Relaxed point defects in CaPd3O4 (Pm-3n)

Each is one defect in a periodic cell, named by the atoms that it adds and removes. Nearby atoms may have rearranged, and its site needn't be the most stable one. Unless it was free, the lattice is the bulk crystal's, which may come from another functional.

One interstitial He atom (Ca2HeO8Pd6), relaxed in r2SCAN with the lattice free:
17
Lattice="5.8309 0 0 0 5.7876 0 0 0 5.8309" pbc="T T T"
Ca 0.003 0.023 0.008
Pd 2.918 1.496 0.008
Pd 2.918 4.39 0.008
O 1.476 1.496 1.45
O 4.36 1.496 1.45
Pd 0.003 2.905 1.394
O 1.49 4.39 1.436
O 4.347 4.39 1.436
Pd 1.531 0.088 2.923
Pd 4.305 0.088 2.923
Ca 2.918 2.969 2.923
He 0.003 4.39 2.923
O 1.476 1.496 4.396
O 4.36 1.496 4.396
O 1.49 4.39 4.41
O 4.347 4.39 4.41
Pd 0.003 2.904 4.452
